Relaxed crystal structures

MgCd2ZnS4 (Pc), relaxed in r2SCAN:
{"group": "Pn", "cell": {"a": 8.067, "b": 6.972, "c": 6.565, "beta": 90.05}, "sites": [["Mg", "2a", 0.125, 0.8303, 0], ["Zn", "2a", 0.3736, 0.3304, -0.0002], ["Cd", "2a", 0.6225, 0.8333, 0.0005], ["Cd", "2a", 0.8743, 0.3397, -0.0007], ["S", "2a", 0.1106, 0.8225, 0.3722], ["S", "2a", 0.3804, 0.3226, 0.3563], ["S", "2a", 0.6371, 0.8353, 0.3883], ["S", "2a", 0.867, 0.351, 0.3875]]}

MgCd2ZnS4 (I-42m), relaxed in r2SCAN:
{"group": "I-42m", "cell": {"a": 5.692, "c": 11.402}, "sites": [["Cd", "4d", 0, 0.5, 0.25], ["Mg", "2a", 0, 0, 0], ["Zn", "2b", 0, 0, 0.5], ["S", "8i", 0.2425, 0.2425, 0.3848]]}

KNaIn2S4 (R-3m), relaxed in r2SCAN:
{"group": "R-3m", "cell": {"a": 3.861, "c": 41.676}, "sites": [["Na", "3a", 0, 0, 0], ["K", "3b", 0, 0, 0.5], ["In", "6c", 0, 0, 0.2545], ["S", "6c", 0, 0, 0.1133], ["S", "6c", 0, 0, 0.3774]]}

Cd2ZnBeS4 (Pc), relaxed in r2SCAN:
{"group": "Pn", "cell": {"a": 7.8, "b": 6.662, "c": 6.355, "beta": 90.09}, "sites": [["Be", "2a", 0.125, 0.8245, 0], ["Zn", "2a", 0.373, 0.3247, 0.0016], ["Cd", "2a", 0.6231, 0.8442, -0.0001], ["Cd", "2a", 0.8775, 0.3339, 0.0022], ["S", "2a", 0.1112, 0.8105, 0.3339], ["S", "2a", 0.4026, 0.3094, 0.3681], ["S", "2a", 0.6383, 0.8708, 0.399], ["S", "2a", 0.8464, 0.338, 0.4001]]}

CaCd2ZnS4 (Pc), relaxed in r2SCAN:
{"group": "Pn", "cell": {"a": 8.261, "b": 7.246, "c": 6.687, "beta": 90.12}, "sites": [["Ca", "2a", 0.125, 0.8323, 0], ["Zn", "2a", 0.3736, 0.332, 0.0025], ["Cd", "2a", 0.6211, 0.8213, 0.0047], ["Cd", "2a", 0.8705, 0.3416, 0.0007], ["S", "2a", 0.1093, 0.835, 0.4092], ["S", "2a", 0.3626, 0.3376, 0.3515], ["S", "2a", 0.6351, 0.8095, 0.3848], ["S", "2a", 0.8827, 0.3661, 0.3806]]}

CsRbIn2S4 (C2/c), relaxed in r2SCAN:
{"group": "C2/c", "cell": {"a": 11.259, "b": 11.256, "c": 16.121, "beta": 100.03}, "sites": [["Cs", "8f", 0.4659, 0.1864, 0.1099], ["Rb", "8f", 0.2181, 0.0655, 0.6118], ["In", "8f", 0.3997, 0.1897, 0.8393], ["In", "8f", 0.1459, 0.0634, 0.3369], ["S", "4e", 0, 0.9312, 0.25], ["S", "4e", 0, 0.4416, 0.25], ["S", "8f", 0.2046, 0.439, 0.0702], ["S", "8f", 0.2545, 0.1862, 0.2476], ["S", "8f", 0.4498, 0.3118, 0.5669]]}

Cs2ZnTiS4 (Fddd), relaxed in r2SCAN:
{"group": "Fddd", "origin": 2, "cell": {"a": 5.723, "b": 14.155, "c": 24.793}, "sites": [["Zn", "8a", 0.125, 0.125, 0.125], ["Ti", "8b", 0.125, 0.125, 0.625], ["Cs", "16g", 0.125, 0.125, 0.9491], ["S", "32h", 0.3847, 0.2166, 0.1755]]}

Cs2BeTiS4 (Fddd), relaxed in r2SCAN:
{"group": "Fddd", "origin": 2, "cell": {"a": 5.524, "b": 14.111, "c": 24.795}, "sites": [["Be", "8a", 0.125, 0.125, 0.125], ["Ti", "8b", 0.125, 0.125, 0.625], ["Cs", "16g", 0.125, 0.125, 0.9493], ["S", "32h", 0.3607, 0.212, 0.1731]]}
